Relaxed structures from a DFT study of these cases:
- a 2-atom Cu cluster on monolayer MoS2
- a single Cu adatom on monolayer MoS2
- a 3-atom Cu cluster on monolayer MoS2
- a 4-atom Cu cluster on monolayer MoS2
- a 5-atom Cu cluster on monolayer MoS2
- a 6-atom Cu cluster on monolayer MoS2

They can include metastable forms and reference structures, such as a clean host or a free molecule. Learned potentials proposed many of the starting structures, and made any amorphous part.

A slab (Cu3Mo16S32, net moment 1 μB), relaxed in PBEsol:
51
Lattice="12.5632 0 0 6.2816 10.8801 0 0 0 21.3849" pbc="T T F"
S 10.993 0.902 1.949
S 9.42 3.628 1.947
S 1.576 0.903 1.955
S 4.72 0.908 1.974
S 7.839 0.898 1.988
S 3.148 3.625 1.964
S 6.274 3.623 1.955
S 12.567 3.627 1.957
S 4.709 6.346 1.955
S 7.849 6.345 1.951
S 10.993 6.352 1.952
S 14.137 6.352 1.962
S 6.278 9.065 1.952
S 9.427 9.071 1.959
S 12.57 9.075 1.978
S 15.698 9.063 1.953
Mo -0.001 -0.001 3.511
Mo 3.14 0.003 3.52
Mo 1.572 2.717 3.517
Mo 4.715 2.724 3.532
Mo 7.85 2.743 3.511
Mo 10.99 2.719 3.509
Mo 3.145 5.442 3.52
Mo 6.279 5.441 3.513
Mo 9.422 5.439 3.508
Mo 12.561 5.442 3.515
Mo 4.71 8.159 3.514
Mo 7.847 8.158 3.51
Mo 10.99 8.155 3.516
Mo 14.146 8.16 3.53
Mo 15.722 10.864 3.514
Mo 12.546 10.876 3.561
S 1.562 0.905 5.078
S 4.673 0.926 5.111
S 7.895 0.933 5.085
S 11 0.907 5.072
S 3.135 3.631 5.083
S 6.288 3.637 5.089
S 9.427 3.634 5.071
S 12.56 3.626 5.069
S 4.717 6.35 5.077
S 7.852 6.346 5.067
S 10.986 6.339 5.075
S 14.134 6.339 5.081
S 12.559 9.022 5.104
S 6.281 9.066 5.069
S 9.41 9.058 5.08
S 15.714 9.067 5.093
Cu 5.205 0.717 7.21
Cu 7.506 0.677 7.185
Cu 12.674 9.557 7.205

A slab (Cu3Mo16S32, net moment 1 μB), relaxed in rev-vdW-DF2:
51
Lattice="12.6803 0 0 6.3402 10.9815 0 0 0 21.5842" pbc="T T F"
S 1.587 0.912 1.979
S 4.757 0.922 1.99
S 7.916 0.909 2.005
S 11.099 0.912 1.974
S 3.175 3.662 1.987
S 6.333 3.66 1.979
S 9.51 3.664 1.972
S 12.682 3.66 1.981
S 4.754 6.406 1.982
S 7.923 6.405 1.979
S 11.094 6.409 1.976
S 14.27 6.409 1.986
S 6.338 9.15 1.981
S 15.848 9.145 1.977
S 9.513 9.154 1.984
S 12.688 9.152 1.995
Mo -0.001 0 3.548
Mo 1.586 2.743 3.55
Mo 11.092 2.744 3.545
Mo 7.924 2.768 3.543
Mo 6.338 5.492 3.55
Mo 9.51 5.489 3.545
Mo 12.679 5.493 3.548
Mo 7.921 8.234 3.549
Mo 11.093 8.232 3.548
Mo 15.869 10.966 3.544
Mo 3.169 0.002 3.551
Mo 4.758 2.751 3.562
Mo 3.174 5.493 3.556
Mo 4.754 8.235 3.551
Mo 14.278 8.235 3.561
Mo 12.661 10.977 3.578
S 1.58 0.915 5.122
S 4.723 0.932 5.146
S 7.958 0.935 5.118
S 11.099 0.914 5.116
S 3.165 3.663 5.126
S 6.346 3.668 5.13
S 9.512 3.666 5.115
S 12.678 3.66 5.114
S 4.76 6.409 5.123
S 7.926 6.405 5.114
S 11.091 6.401 5.119
S 14.265 6.4 5.125
S 9.501 9.145 5.123
S 12.678 9.115 5.14
S 6.34 9.151 5.116
S 15.859 9.153 5.132
Cu 5.231 0.724 7.3
Cu 7.571 0.684 7.269
Cu 12.777 9.632 7.296

A slab (Cu3Mo16S32, net moment 0.9 μB), relaxed in PBEsol:
51
Lattice="12.5632 0 0 6.2816 10.8801 0 0 0 21.3849" pbc="T T F"
S 6.272 3.621 1.949
S 9.422 3.628 1.934
S 7.853 6.346 1.934
S 11.001 6.351 1.943
S 15.697 9.063 1.935
S 1.551 0.895 1.999
S 4.703 0.899 1.964
S 7.853 0.897 1.951
S 11.007 0.893 1.985
S 3.13 3.623 1.964
S 12.58 3.626 1.956
S 4.703 6.353 1.951
S 14.133 6.36 1.963
S 6.277 9.086 1.985
S 9.431 9.082 1.956
S 12.575 9.06 1.963
Mo 4.706 2.717 3.518
Mo 7.855 2.725 3.501
Mo 10.99 2.747 3.502
Mo 14.131 2.722 3.538
Mo 6.287 5.44 3.501
Mo 9.423 5.44 3.493
Mo 12.56 5.443 3.513
Mo 15.7 5.442 3.516
Mo 7.874 8.144 3.502
Mo 10.994 8.156 3.513
Mo 14.149 8.169 3.531
Mo 17.244 8.17 3.513
Mo 15.697 10.849 3.513
Mo 9.423 10.877 3.538
Mo 12.563 10.875 3.516
Mo -0.001 -0.001 3.572
S 1.609 0.929 5.15
S 4.727 0.908 5.084
S 7.848 0.91 5.066
S 10.923 0.967 5.102
S 3.15 3.639 5.084
S 6.286 3.629 5.062
S 9.414 3.643 5.06
S 12.553 3.639 5.08
S 4.712 6.341 5.066
S 7.862 6.331 5.06
S 10.985 6.342 5.067
S 14.13 6.342 5.08
S 6.299 8.976 5.102
S 9.428 9.052 5.08
S 12.558 9.066 5.08
S 15.731 9.083 5.131
Cu 18.81 10.859 6.388
Cu 16.754 9.677 6.978
Cu 18.191 10.504 8.566

A slab (Cu3Mo16S32, net moment 0.9 μB), relaxed in rev-vdW-DF2:
51
Lattice="12.6803 0 0 6.3402 10.9815 0 0 0 21.5842" pbc="T T F"
S 1.571 0.907 2.021
S 4.746 0.908 1.989
S 7.926 0.905 1.976
S 11.102 0.907 2.006
S 3.159 3.656 1.989
S 6.33 3.655 1.974
S 9.509 3.662 1.957
S 12.697 3.662 1.979
S 4.747 6.412 1.976
S 7.926 6.404 1.958
S 11.104 6.411 1.97
S 14.265 6.416 1.986
S 12.689 9.146 1.986
S 15.846 9.149 1.956
S 6.337 9.161 2.006
S 9.52 9.165 1.979
Mo 7.929 2.75 3.535
Mo 11.092 2.776 3.535
Mo 6.346 5.491 3.535
Mo 9.511 5.491 3.527
Mo 12.678 5.494 3.548
Mo 7.95 8.218 3.535
Mo 11.097 8.233 3.548
Mo 17.403 8.246 3.547
Mo 15.842 10.949 3.547
Mo 4.75 2.742 3.552
Mo 14.262 2.748 3.572
Mo 15.846 5.492 3.55
Mo 14.282 8.245 3.558
Mo 9.511 10.977 3.572
Mo 12.679 10.977 3.55
Mo 19.018 10.98 3.595
S 4.769 0.916 5.128
S 7.92 0.918 5.11
S 11.03 0.976 5.133
S 3.178 3.672 5.128
S 6.344 3.663 5.106
S 9.502 3.678 5.104
S 12.67 3.673 5.124
S 4.755 6.4 5.11
S 7.936 6.39 5.104
S 11.087 6.401 5.11
S 14.264 6.406 5.122
S 6.361 9.065 5.133
S 9.516 9.137 5.124
S 12.68 9.15 5.122
S 1.617 0.933 5.187
S 15.876 9.166 5.174
Cu 18.976 10.955 6.472
Cu 16.877 9.747 7.093
Cu 18.354 10.598 8.685

A slab (Cu4Mo16S32), relaxed in r2SCAN+rVV10:
52
Lattice="12.6896 0 0 6.3448 10.9895 0 0 0 21.6" pbc="T T F"
S 1.586 0.913 2.016
S 4.74 0.934 1.989
S 7.931 0.926 2
S 11.122 0.934 1.992
S 6.352 3.648 2.029
S 9.512 3.649 2.03
S 12.685 3.649 2.02
S 3.177 3.651 2.02
S 4.757 6.408 1.983
S 7.931 6.416 1.988
S 11.106 6.407 1.984
S 14.275 6.396 1.994
S 15.868 9.149 1.967
S 6.351 9.177 1.992
S 9.514 9.177 1.99
S 12.684 9.15 1.967
Mo 6.335 5.51 3.541
Mo 9.525 5.511 3.542
Mo 4.763 8.242 3.536
Mo 11.1 8.243 3.534
Mo 14.276 8.242 3.528
Mo 7.932 8.251 3.542
Mo 12.658 10.981 3.518
Mo 15.89 10.977 3.518
Mo 3.179 0.005 3.562
Mo 12.682 0.004 3.562
Mo 1.585 2.739 3.574
Mo 4.765 2.734 3.585
Mo 7.931 2.74 3.593
Mo 11.098 2.733 3.587
Mo 3.177 5.499 3.554
Mo 12.684 5.496 3.554
S 7.931 0.813 5.095
S 1.587 0.906 5.125
S 3.167 3.671 5.126
S 12.695 3.669 5.128
S 4.757 6.428 5.105
S 7.929 6.426 5.093
S 11.105 6.428 5.103
S 14.275 6.422 5.096
S 6.344 9.148 5.105
S 15.864 9.15 5.085
S 9.521 9.15 5.104
S 12.687 9.151 5.084
S 4.802 0.912 5.158
S 11.061 0.909 5.157
S 6.317 3.709 5.152
S 9.544 3.711 5.154
Cu 7.938 2.656 6.475
Cu 9.908 1.336 7.073
Cu 5.952 1.368 7.072
Cu 7.932 1.452 8.405

A slab (Cu4Mo16S32), relaxed in r2SCAN+rVV10:
52
Lattice="12.6896 0 0 6.3448 10.9895 0 0 0 21.6" pbc="T T F"
S 1.584 0.921 1.986
S 4.761 0.917 2.016
S 7.936 0.914 1.992
S 11.104 0.917 1.997
S 3.167 3.663 1.987
S 6.346 3.668 1.992
S 9.523 3.666 2.005
S 12.691 3.668 2.006
S 4.757 6.41 2
S 7.932 6.411 1.997
S 11.108 6.409 2.006
S 14.278 6.412 2.004
S 6.345 9.158 2.004
S 9.52 9.154 1.986
S 12.687 9.153 1.987
S 15.861 9.157 2.001
Mo 4.747 2.774 3.546
Mo 12.707 10.967 3.546
Mo 9.517 0.001 3.552
Mo 12.687 0.007 3.55
Mo 1.59 2.749 3.555
Mo 7.928 2.746 3.551
Mo 11.106 2.744 3.56
Mo 3.167 5.487 3.553
Mo 6.345 5.494 3.551
Mo 9.516 5.498 3.559
Mo 12.694 5.497 3.564
Mo 7.936 8.236 3.551
Mo 11.107 8.245 3.554
Mo 14.266 8.242 3.553
Mo 17.444 8.239 3.557
Mo 9.497 10.978 3.552
S 1.574 0.933 5.124
S 4.773 0.924 5.096
S 7.935 0.914 5.106
S 11.101 0.913 5.116
S 3.172 3.657 5.129
S 6.345 3.667 5.106
S 9.515 3.662 5.11
S 12.697 3.659 5.122
S 4.758 6.404 5.107
S 7.927 6.409 5.116
S 11.104 6.418 5.122
S 14.283 6.415 5.115
S 9.526 9.139 5.123
S 6.343 9.157 5.112
S 12.684 9.161 5.129
S 15.857 9.161 5.107
Cu 4.308 0.665 7.154
Cu 2.039 1.288 7.259
Cu 10.045 9.377 7.258
Cu 9.38 10.918 8.894

A slab (Cu4Mo16S32), relaxed in r2SCAN+rVV10:
52
Lattice="12.6896 0 0 6.3448 10.9895 0 0 0 21.6" pbc="T T F"
S 1.582 0.917 1.985
S 4.763 0.918 1.985
S 7.93 0.916 1.997
S 11.104 0.916 1.998
S 3.173 3.666 1.985
S 6.351 3.663 1.991
S 9.518 3.671 2.006
S 12.684 3.662 1.992
S 4.757 6.414 1.991
S 7.941 6.411 2.031
S 11.093 6.411 2.031
S 14.277 6.414 1.991
S 6.351 9.155 2
S 9.517 9.162 1.984
S 12.683 9.155 2
S 15.862 9.159 2
Mo 3.173 0.008 3.536
Mo 1.588 2.748 3.541
Mo 4.757 2.749 3.541
Mo 3.172 5.496 3.546
Mo 0.004 0.001 3.551
Mo 6.341 0.001 3.551
Mo 9.517 0.001 3.555
Mo 7.931 2.744 3.554
Mo 11.104 2.744 3.555
Mo 6.325 5.487 3.55
Mo 9.517 5.473 3.597
Mo 12.709 5.486 3.55
Mo 4.758 8.239 3.554
Mo 14.276 8.239 3.555
Mo 7.95 8.264 3.558
Mo 11.083 8.264 3.557
S 1.589 0.923 5.101
S 4.756 0.924 5.101
S 7.927 0.909 5.112
S 11.108 0.909 5.112
S 9.517 3.635 5.132
S 3.172 3.662 5.098
S 6.332 3.659 5.111
S 12.703 3.658 5.111
S 4.747 6.409 5.109
S 7.884 6.403 5.144
S 11.15 6.403 5.145
S 14.287 6.409 5.109
S 6.349 9.161 5.111
S 9.517 9.183 5.124
S 12.685 9.161 5.11
S 15.862 9.159 5.109
Cu 9.499 4.361 7.22
Cu 9.531 8.523 7.244
Cu 10.651 6.433 7.272
Cu 8.378 6.454 7.273

A slab (Cu4Mo16S32), relaxed in r2SCAN+rVV10:
52
Lattice="12.6896 0 0 6.3448 10.9895 0 0 0 21.6" pbc="T T F"
S 1.586 0.913 2.006
S 4.753 0.92 1.995
S 7.93 0.914 1.995
S 11.106 0.914 1.999
S 3.17 3.666 1.999
S 6.343 3.663 1.994
S 9.519 3.661 1.995
S 12.69 3.662 2.002
S 4.761 6.411 1.997
S 7.932 6.411 1.996
S 11.101 6.404 1.996
S 14.277 6.411 1.997
S 6.348 9.159 1.999
S 9.514 9.165 2.001
S 12.691 9.153 2.015
S 15.874 9.154 1.983
Mo 7.931 2.752 3.548
Mo 14.307 8.248 3.546
Mo 15.863 10.973 3.542
Mo 3.174 0.006 3.562
Mo 6.332 0.015 3.556
Mo 1.587 2.747 3.558
Mo 11.101 2.747 3.556
Mo 4.757 2.75 3.553
Mo 3.175 5.497 3.555
Mo 6.347 5.495 3.551
Mo 9.517 5.491 3.553
Mo 12.686 5.495 3.556
Mo 4.763 8.243 3.551
Mo 7.932 8.241 3.554
Mo 11.084 8.228 3.554
Mo 6.343 10.987 3.56
S 1.581 0.918 5.119
S 4.766 0.938 5.127
S 7.929 0.93 5.119
S 11.092 0.909 5.112
S 3.171 3.669 5.114
S 6.349 3.664 5.113
S 9.515 3.662 5.11
S 12.689 3.663 5.112
S 4.763 6.408 5.111
S 7.932 6.408 5.11
S 11.097 6.401 5.113
S 14.281 6.417 5.106
S 12.676 9.14 5.108
S 6.348 9.154 5.114
S 9.513 9.153 5.118
S 15.87 9.168 5.128
Cu 13.028 9.736 7.111
Cu 5.642 0.883 7.184
Cu 15.399 9.847 7.203
Cu 7.624 0.347 8.376

A slab (Cu4Mo16S32), relaxed in PBEsol:
52
Lattice="12.5632 0 0 6.2816 10.8801 0 0 0 21.3849" pbc="T T F"
S 1.567 0.908 1.942
S 4.715 0.908 1.943
S 3.141 3.63 1.942
S 9.422 9.066 1.948
S 7.851 0.908 1.957
S 10.993 0.909 1.956
S 6.291 3.628 1.953
S 9.422 3.641 1.975
S 12.554 3.628 1.953
S 4.714 6.349 1.952
S 7.867 6.345 2
S 10.977 6.344 2
S 14.131 6.349 1.953
S 6.292 9.06 1.961
S 12.554 9.06 1.961
S 15.704 9.067 1.958
Mo 0.004 0 3.511
Mo 3.141 0.007 3.497
Mo 6.277 0 3.512
Mo 9.422 0.001 3.515
Mo 1.572 2.722 3.501
Mo 4.71 2.722 3.502
Mo 7.852 2.716 3.521
Mo 10.993 2.716 3.521
Mo 3.141 5.441 3.507
Mo 6.264 5.432 3.519
Mo 12.581 5.432 3.519
Mo 4.711 8.157 3.517
Mo 7.871 8.181 3.527
Mo 10.974 8.18 3.528
Mo 14.134 8.157 3.517
Mo 9.422 5.42 3.577
S 1.574 0.915 5.063
S 4.707 0.915 5.064
S 7.847 0.897 5.076
S 10.998 0.896 5.076
S 3.141 3.626 5.062
S 6.267 3.62 5.078
S 9.422 3.591 5.103
S 12.579 3.619 5.078
S 4.697 6.346 5.075
S 7.801 6.345 5.12
S 11.044 6.343 5.12
S 14.148 6.346 5.075
S 6.283 9.072 5.076
S 9.423 9.097 5.092
S 12.562 9.072 5.077
S 15.704 9.068 5.074
Cu 9.415 4.297 7.183
Cu 8.285 6.372 7.238
Cu 10.558 6.364 7.237
Cu 9.428 8.441 7.2

A slab (Cu4Mo16S32), relaxed in rev-vdW-DF2:
52
Lattice="12.6803 0 0 6.3402 10.9815 0 0 0 21.5842" pbc="T T F"
S 1.582 0.916 1.971
S 4.758 0.916 1.971
S 7.925 0.916 1.982
S 11.096 0.916 1.982
S 3.17 3.664 1.97
S 6.347 3.66 1.977
S 9.51 3.671 1.992
S 12.673 3.66 1.977
S 4.755 6.408 1.977
S 7.938 6.405 2.017
S 11.083 6.405 2.017
S 14.266 6.409 1.977
S 6.347 9.147 1.985
S 12.673 9.147 1.985
S 9.511 9.155 1.968
S 15.85 9.152 1.984
Mo 0.004 0.001 3.548
Mo 3.17 0.006 3.535
Mo 6.337 0.001 3.548
Mo 1.587 2.747 3.538
Mo 4.753 2.747 3.538
Mo 3.17 5.492 3.544
Mo 6.322 5.482 3.549
Mo 12.699 5.482 3.548
Mo 9.51 0.001 3.551
Mo 7.926 2.742 3.552
Mo 11.094 2.742 3.552
Mo 9.51 5.469 3.599
Mo 4.755 8.233 3.551
Mo 14.266 8.233 3.551
Mo 7.946 8.257 3.555
Mo 11.075 8.258 3.556
S 1.588 0.923 5.11
S 4.752 0.923 5.11
S 7.921 0.908 5.121
S 11.1 0.908 5.121
S 9.51 3.632 5.143
S 3.17 3.659 5.108
S 6.327 3.655 5.12
S 12.693 3.655 5.12
S 4.744 6.404 5.119
S 14.276 6.404 5.119
S 6.344 9.155 5.119
S 9.51 9.174 5.135
S 12.677 9.155 5.119
S 15.85 9.152 5.119
S 7.88 6.403 5.152
S 11.141 6.402 5.152
Cu 9.51 4.305 7.295
Cu 8.358 6.412 7.32
Cu 10.662 6.413 7.319
Cu 9.508 8.525 7.307

A slab (Cu4Mo16S32), relaxed in PBEsol:
52
Lattice="12.5632 0 0 6.2816 10.8801 0 0 0 21.3849" pbc="T T F"
S 15.714 9.065 1.944
S 1.568 0.903 1.966
S 4.708 0.911 1.957
S 7.849 0.903 1.961
S 10.993 0.905 1.961
S 3.139 3.63 1.957
S 6.28 3.625 1.956
S 9.424 3.624 1.959
S 12.563 3.626 1.963
S 4.714 6.346 1.956
S 7.854 6.348 1.957
S 10.991 6.341 1.959
S 14.133 6.348 1.959
S 6.287 9.069 1.96
S 9.42 9.073 1.964
S 12.565 9.065 1.98
Mo 3.143 0.007 3.525
Mo 6.271 0.016 3.526
Mo 1.571 2.72 3.52
Mo 4.708 2.724 3.516
Mo 7.852 2.721 3.516
Mo 10.99 2.72 3.52
Mo 3.143 5.443 3.517
Mo 6.285 5.44 3.515
Mo 9.422 5.437 3.518
Mo 12.56 5.44 3.521
Mo 10.976 8.147 3.522
Mo 4.716 8.16 3.513
Mo 7.854 8.158 3.519
Mo 14.163 8.165 3.514
Mo 15.704 10.865 3.509
Mo 18.841 10.877 3.525
S 1.565 0.909 5.084
S 4.716 0.932 5.094
S 7.848 0.918 5.102
S 10.979 0.9 5.08
S 3.138 3.634 5.078
S 6.285 3.626 5.08
S 9.421 3.626 5.077
S 12.564 3.625 5.078
S 4.717 6.345 5.074
S 7.852 6.343 5.077
S 10.986 6.336 5.08
S 14.139 6.352 5.073
S 12.553 9.048 5.075
S 6.284 9.062 5.08
S 9.418 9.063 5.084
S 15.717 9.076 5.091
Cu 5.622 0.923 7.117
Cu 12.916 9.655 7.065
Cu 15.291 9.789 7.144
Cu 7.583 0.378 8.332

A slab (Cu4Mo16S32), relaxed in rev-vdW-DF2:
52
Lattice="12.6803 0 0 6.3402 10.9815 0 0 0 21.5842" pbc="T T F"
S 1.581 0.91 1.992
S 4.748 0.919 1.976
S 7.925 0.918 1.981
S 11.101 0.914 1.986
S 3.167 3.667 1.984
S 6.341 3.663 1.982
S 9.511 3.655 1.983
S 12.679 3.661 1.989
S 4.758 6.4 1.984
S 7.923 6.407 1.984
S 11.096 6.395 1.98
S 14.266 6.402 1.985
S 12.682 9.147 1.995
S 15.861 9.15 1.963
S 6.348 9.156 1.986
S 9.502 9.158 1.984
Mo 6.328 0.015 3.55
Mo 4.753 2.747 3.547
Mo 9.509 5.487 3.549
Mo 4.758 8.237 3.543
Mo 11.076 8.222 3.545
Mo 14.296 8.242 3.542
Mo 15.851 10.965 3.54
Mo 3.173 0.005 3.557
Mo 1.586 2.745 3.554
Mo 7.925 2.749 3.551
Mo 11.093 2.745 3.556
Mo 3.173 5.494 3.557
Mo 6.343 5.492 3.555
Mo 12.678 5.491 3.559
Mo 7.927 8.235 3.555
Mo 6.338 10.979 3.563
S 1.585 0.919 5.129
S 4.766 0.936 5.133
S 7.921 0.923 5.128
S 11.081 0.909 5.123
S 3.17 3.662 5.124
S 6.34 3.659 5.124
S 9.509 3.662 5.122
S 12.682 3.658 5.124
S 4.758 6.411 5.122
S 7.93 6.402 5.122
S 11.086 6.4 5.122
S 14.27 6.417 5.118
S 6.338 9.143 5.124
S 9.511 9.147 5.126
S 12.666 9.133 5.107
S 15.86 9.16 5.133
Cu 5.614 0.883 7.243
Cu 13.003 9.695 7.154
Cu 15.414 9.804 7.265
Cu 7.62 0.325 8.455

A slab (Cu5Mo16S32, net moment 1 μB), relaxed in r2SCAN+rVV10:
53
Lattice="12.6896 0 0 6.3448 10.9895 0 0 0 21.6" pbc="T T F"
S 1.589 0.917 1.991
S 4.759 0.916 1.995
S 7.931 0.918 1.994
S 11.102 0.915 1.995
S 3.173 3.663 1.995
S 6.346 3.664 1.991
S 9.517 3.665 1.994
S 12.689 3.669 2.004
S 4.76 6.409 1.994
S 7.933 6.41 1.994
S 11.103 6.41 2.011
S 14.277 6.41 2.003
S 6.343 9.157 1.995
S 9.522 9.155 2.004
S 12.689 9.159 2.003
S 15.86 9.157 1.994
Mo 3.17 0.008 3.55
Mo 1.592 2.741 3.55
Mo 4.763 2.75 3.549
Mo 7.929 2.75 3.549
Mo 6.346 5.492 3.549
Mo 14.274 8.241 3.549
Mo 0.002 0.001 3.551
Mo 6.348 0.01 3.553
Mo 9.515 0.002 3.552
Mo 11.094 2.744 3.553
Mo 3.183 5.492 3.553
Mo 9.508 5.489 3.558
Mo 12.695 5.5 3.561
Mo 4.758 8.239 3.552
Mo 7.923 8.236 3.552
Mo 11.111 8.244 3.562
S 1.585 0.915 5.113
S 4.758 0.925 5.109
S 7.934 0.923 5.11
S 11.102 0.911 5.109
S 3.18 3.658 5.11
S 6.346 3.664 5.108
S 9.511 3.658 5.117
S 12.683 3.654 5.111
S 4.767 6.41 5.11
S 7.924 6.408 5.117
S 11.074 6.394 5.149
S 14.299 6.418 5.135
S 6.34 9.159 5.109
S 9.505 9.157 5.111
S 12.708 9.175 5.135
S 15.86 9.157 5.107
Cu 12.411 4.483 7.133
Cu 10.089 8.507 7.132
Cu 13.668 6.485 7.247
Cu 12.452 8.593 7.248
Cu 11.337 6.545 7.497

A slab (Cu5Mo16S32, net moment 1 μB), relaxed in r2SCAN+rVV10:
53
Lattice="12.6896 0 0 6.3448 10.9895 0 0 0 21.6" pbc="T T F"
S 1.585 0.921 1.996
S 4.757 0.914 1.996
S 7.935 0.918 1.999
S 11.1 0.916 2.001
S 3.172 3.663 1.993
S 6.346 3.662 2.002
S 9.515 3.66 2.001
S 12.69 3.663 1.995
S 4.758 6.41 1.993
S 7.937 6.411 1.996
S 11.107 6.408 1.996
S 14.275 6.41 1.992
S 6.348 9.163 1.996
S 9.516 9.157 1.995
S 12.687 9.158 1.997
S 15.862 9.159 2.002
Mo 6.35 5.501 3.549
Mo 4.766 8.243 3.549
Mo 7.929 8.241 3.548
Mo 3.17 0.002 3.553
Mo 6.347 0.001 3.555
Mo 9.514 0.005 3.558
Mo 12.693 0.01 3.555
Mo 4.749 2.745 3.552
Mo 7.934 2.743 3.558
Mo 11.107 2.75 3.554
Mo 14.275 2.752 3.553
Mo 9.527 5.493 3.555
Mo 12.693 5.492 3.552
Mo 15.857 5.492 3.55
Mo 11.104 8.239 3.554
Mo 14.269 8.236 3.552
S 1.59 0.923 5.113
S 4.756 0.912 5.111
S 7.928 0.914 5.12
S 11.104 0.923 5.115
S 3.171 3.666 5.116
S 6.327 3.664 5.115
S 9.523 3.661 5.115
S 12.691 3.665 5.113
S 4.739 6.399 5.129
S 7.946 6.415 5.129
S 11.111 6.41 5.113
S 14.277 6.408 5.116
S 15.853 9.142 5.115
S 6.357 9.169 5.129
S 9.514 9.157 5.108
S 12.685 9.158 5.111
Cu 5.898 4.512 7.119
Cu 16.375 8.345 7.118
Cu 7.246 6.445 7.204
Cu 6.033 8.547 7.204
Cu 5.006 6.553 7.887

A slab (Cu5Mo16S32, net moment 1 μB), relaxed in r2SCAN+rVV10:
53
Lattice="12.6896 0 0 6.3448 10.9895 0 0 0 21.6" pbc="T T F"
S 1.587 0.916 2.002
S 4.755 0.913 2
S 7.919 0.909 1.992
S 11.116 0.911 1.995
S 3.173 3.662 1.997
S 6.342 3.664 1.989
S 9.52 3.676 1.995
S 12.692 3.665 1.998
S 4.759 6.411 1.999
S 7.931 6.414 2.002
S 11.104 6.412 2.001
S 14.275 6.412 1.997
S 6.348 9.156 2.002
S 9.516 9.157 2.001
S 12.685 9.156 2
S 15.861 9.155 1.989
Mo 9.515 0.002 3.533
Mo 7.931 2.745 3.533
Mo 11.102 2.747 3.546
Mo 1.593 2.747 3.554
Mo 4.759 2.747 3.553
Mo 3.172 5.495 3.554
Mo 6.346 5.494 3.555
Mo 9.517 5.507 3.563
Mo 12.693 5.501 3.554
Mo 4.759 8.243 3.555
Mo 7.934 8.244 3.56
Mo 11.101 8.244 3.558
Mo 14.275 8.243 3.554
Mo 6.355 10.983 3.563
Mo 9.517 10.987 3.558
Mo 12.677 10.982 3.56
S 1.592 0.917 5.12
S 4.753 0.918 5.115
S 7.924 0.912 5.115
S 11.111 0.892 5.123
S 3.178 3.666 5.115
S 6.354 3.656 5.104
S 9.5 3.682 5.123
S 12.688 3.663 5.114
S 4.757 6.41 5.111
S 7.924 6.413 5.118
S 11.107 6.415 5.12
S 14.281 6.414 5.115
S 6.343 9.151 5.118
S 9.518 9.158 5.12
S 12.689 9.152 5.115
S 15.861 9.17 5.104
Cu 8.408 1.193 7.227
Cu 10.888 1.228 7.248
Cu 9.678 3.323 7.248
Cu 12.045 3.293 7.232
Cu 9.634 1.901 9.063

A slab (Cu5Mo16S32, net moment 1 μB), relaxed in r2SCAN+rVV10:
53
Lattice="12.6896 0 0 6.3448 10.9895 0 0 0 21.6" pbc="T T F"
S 1.599 0.912 1.993
S 4.763 0.917 2
S 7.926 0.916 1.999
S 11.091 0.912 1.993
S 3.175 3.665 1.996
S 6.345 3.663 2.003
S 9.515 3.665 1.995
S 12.69 3.674 1.996
S 4.758 6.409 2
S 7.931 6.409 2.001
S 11.102 6.414 2.002
S 14.277 6.414 2.002
S 6.345 9.152 1.989
S 9.519 9.154 1.999
S 12.69 9.158 2.001
S 15.861 9.155 1.999
Mo 11.105 2.748 3.541
Mo 14.274 2.749 3.542
Mo 6.344 10.988 3.534
Mo 4.758 2.746 3.558
Mo 7.931 2.746 3.558
Mo 3.173 5.496 3.558
Mo 6.345 5.495 3.558
Mo 9.517 5.495 3.557
Mo 12.69 5.508 3.559
Mo 4.759 8.241 3.554
Mo 7.931 8.241 3.554
Mo 11.105 8.243 3.558
Mo 14.276 8.244 3.558
Mo 9.531 10.983 3.556
Mo 12.69 10.988 3.559
Mo 15.848 10.983 3.557
S 1.604 0.909 5.11
S 4.762 0.916 5.118
S 7.927 0.916 5.118
S 11.085 0.909 5.111
S 3.163 3.658 5.111
S 6.345 3.664 5.114
S 9.526 3.658 5.111
S 12.69 3.673 5.12
S 4.76 6.411 5.115
S 7.93 6.411 5.115
S 11.098 6.415 5.116
S 14.28 6.415 5.116
S 6.345 9.167 5.104
S 9.517 9.155 5.116
S 12.69 9.158 5.118
S 15.863 9.155 5.116
Cu 1.238 0.997 7.212
Cu 11.453 0.996 7.212
Cu 12.688 3.124 7.258
Cu 6.346 10.282 8.271
Cu 12.691 1.608 9.059

A slab (Cu5Mo16S32, net moment 1 μB), relaxed in PBEsol:
53
Lattice="12.5632 0 0 6.2816 10.8801 0 0 0 21.3849" pbc="T T F"
S 1.573 0.908 1.949
S 6.285 3.629 1.949
S 4.713 0.904 1.954
S 7.851 0.908 1.955
S 10.989 0.906 1.954
S 3.14 3.629 1.954
S 9.424 3.633 1.957
S 12.562 3.637 1.967
S 4.712 6.345 1.955
S 7.859 6.345 1.957
S 10.995 6.348 1.982
S 14.13 6.345 1.969
S 6.279 9.064 1.953
S 9.43 9.06 1.967
S 12.56 9.064 1.969
S 15.697 9.062 1.956
Mo 0.001 0.001 3.511
Mo 3.139 0.008 3.511
Mo 6.284 0.009 3.518
Mo 9.419 0 3.514
Mo 1.576 2.714 3.511
Mo 4.716 2.723 3.508
Mo 7.851 2.723 3.512
Mo 10.984 2.716 3.516
Mo 3.15 5.438 3.518
Mo 6.284 5.437 3.512
Mo 9.416 5.436 3.528
Mo 12.568 5.445 3.536
Mo 4.71 8.157 3.514
Mo 7.844 8.155 3.516
Mo 11 8.162 3.536
Mo 14.13 8.158 3.52
S 1.568 0.905 5.075
S 4.71 0.919 5.073
S 7.856 0.915 5.076
S 10.992 0.899 5.073
S 3.151 3.619 5.073
S 6.281 3.627 5.072
S 9.418 3.62 5.085
S 12.558 3.61 5.075
S 4.72 6.346 5.076
S 7.844 6.346 5.085
S 10.964 6.33 5.134
S 14.161 6.352 5.107
S 6.275 9.069 5.073
S 9.405 9.071 5.075
S 12.581 9.087 5.107
S 15.703 9.066 5.075
Cu 12.272 4.42 7.083
Cu 9.964 8.418 7.083
Cu 13.533 6.417 7.207
Cu 12.324 8.511 7.207
Cu 11.206 6.47 7.466
